Relaxed surfaces of ZnNi12O16H10F4 (C2/m)

Miller indices refer to the conventional cell with roughly a = 25.8 Å, b = 3.0 Å, c = 9.6 Å, beta = 100.9°. A slab's termination, or an adsorbate's site, needn't be the most stable one. Unless it was free, the lattice is the bulk crystal's, which may come from another functional.

A (001) slab (16 F, 40 H, 48 Ni, 64 O and 4 Zn atoms, net moment 32 μB), relaxed in r2SCAN+U:
172
Lattice="6.0901 0 0 1.5225 12.8894 0 0 0 32.7576" pbc="T T F"
H 5.99 3.32 7.347
H 4.52 5.955 7.349
H 3.05 8.633 7.296
H 6.042 8.639 7.302
H 2.983 3.243 7.354
H 1.482 5.959 7.352
F 4.411 1.074 7.879
F 1.518 10.932 7.966
F 4.593 10.932 8.09
O 3.027 8.513 8.247
O 6.063 8.495 8.25
F 1.298 0.722 8.34
O 2.935 3.374 8.302
O 6.003 3.38 8.303
O 4.513 5.942 8.306
O 1.471 5.956 8.309
Zn 7.219 12.748 8.411
Ni 3.092 10.244 9.2
Ni 6.049 10.224 9.203
Ni 1.428 2.519 9.312
Ni 4.457 2.536 9.287
Ni 2.985 5.116 9.331
Ni 6.038 5.116 9.335
Ni 1.501 7.703 9.29
Ni 4.542 7.685 9.295
H 3.236 12.587 9.74
O 6.31 12.045 10.166
H 5.655 12.756 10.216
O 3.14 11.87 10.393
O 2.933 1.839 10.495
O 5.975 1.866 10.463
O 3.015 6.887 10.536
O 6.063 6.88 10.536
O 1.515 9.499 10.455
O 4.582 9.456 10.49
O 1.462 4.3 10.564
O 4.5 4.287 10.565
H 2.637 0.994 10.846
H 5.971 0.961 10.789
Ni 4.592 11.172 11.623
Ni 1.562 11.255 11.585
Ni 1.49 6.048 11.719
Ni 4.534 6.049 11.72
Ni 3.032 8.634 11.68
Ni 6.095 8.631 11.681
Ni 2.983 3.45 11.756
Ni 6.028 3.453 11.752
H 3.184 0.857 12.532
H 6.142 0.896 12.581
O 3.057 10.422 12.83
O 6.114 10.432 12.814
O 4.622 12.834 12.829
O 1.468 2.805 12.943
O 4.515 2.802 12.949
O 3.012 5.219 12.949
O 6.056 5.218 12.948
O 1.514 7.819 12.894
O 4.556 7.818 12.897
O 1.556 12.862 12.854
H 1.513 2.035 13.522
H 4.548 2.044 13.546
Ni 3.077 12.209 14.009
Ni 6.123 12.198 14.018
Ni 1.49 4.39 14.132
Ni 4.535 4.392 14.133
Ni 3.029 6.968 14.111
Ni 6.074 6.968 14.11
Ni 1.532 9.591 14.063
Ni 4.574 9.587 14.067
O 3.048 8.737 15.102
O 6.095 8.74 15.097
O 1.555 11.398 15.067
O 4.592 11.397 15.063
F 1.534 1.095 15.21
F 4.573 1.094 15.212
O 1.503 6.095 15.158
O 4.55 6.095 15.16
F 3.019 3.56 15.344
F 6.065 3.56 15.344
H 1.554 11.673 15.995
H 4.589 11.672 15.99
H 1.498 6 16.116
H 4.542 5.995 16.118
H 3.043 8.764 16.064
H 6.09 8.769 16.059
Zn 3.045 1.806 16.382
Zn 6.09 1.804 16.376
H 3.07 10.5 16.641
H 6.115 10.505 16.64
H 1.524 7.736 16.694
H 4.567 7.731 16.698
H 3.013 4.827 16.763
H 6.069 4.828 16.767
F 0.026 0.051 17.414
F 3.07 0.05 17.414
F 1.511 2.515 17.548
F 4.562 2.516 17.545
O 3.064 10.405 17.6
O 6.108 10.404 17.598
O 3.013 5.102 17.69
O 6.066 5.103 17.694
O 1.519 7.763 17.656
O 4.562 7.76 17.66
Ni 1.538 9.532 18.647
Ni 4.584 9.532 18.648
Ni 3.078 12.11 18.625
Ni 6.123 12.108 18.625
Ni 1.49 4.291 18.749
Ni 4.534 4.302 18.74
Ni 3.036 6.908 18.695
Ni 6.084 6.913 18.69
H 1.532 1.576 19.235
H 4.587 1.566 19.212
O 1.577 0.806 19.815
O 4.62 0.809 19.808
O 1.556 11.281 19.809
O 4.602 11.282 19.809
O 3.012 3.638 19.904
O 6.035 3.666 19.929
O 1.51 6.078 19.928
O 4.543 6.068 19.943
O 3.054 8.681 19.863
O 6.102 8.682 19.86
H 2.993 2.715 20.177
H 5.952 2.754 20.225
Ni 0.062 0.16 21.002
Ni 3.107 0.157 21.005
Ni 3.077 10.452 21.039
Ni 6.123 10.451 21.038
Ni 6.066 5.328 21.134
Ni 1.535 7.866 21.077
Ni 4.562 7.869 21.076
Ni 3.006 5.245 21.173
H 0.408 2.617 21.912
H 3.164 2.649 21.969
O 1.552 9.613 22.222
O 4.595 9.619 22.222
O 3.106 12.2 22.193
O 6.157 12.212 22.193
O 3.16 1.744 22.294
O 6.202 1.772 22.263
O 3.053 7 22.303
O 6.076 7.044 22.267
O 1.427 4.63 22.364
H 5.003 3.744 22.542
O 4.348 4.455 22.591
H 1.332 3.913 23.018
Ni 1.617 1.091 23.446
Ni 1.582 11.384 23.426
Ni 4.62 11.384 23.423
Ni 4.678 1.075 23.471
Ni 3.066 8.797 23.468
Ni 6.116 8.815 23.462
Ni 1.476 6.256 23.558
Ni 4.609 6.275 23.555
Zn 3.438 3.752 24.346
F 1.747 2.888 24.418
O 3.097 10.544 24.449
O 0.11 0.236 24.455
O 3.132 0.231 24.454
O 1.54 7.987 24.511
O 4.595 8.004 24.508
O 6.144 10.557 24.451
F 6.065 5.568 24.668
F 3.049 5.568 24.792
F 4.724 2.536 24.879
H 3.145 0.291 25.41
H 0.062 0.367 25.403
H 3.086 10.541 25.406
H 6.137 10.545 25.409
H 1.517 7.866 25.461
H 4.616 7.861 25.455
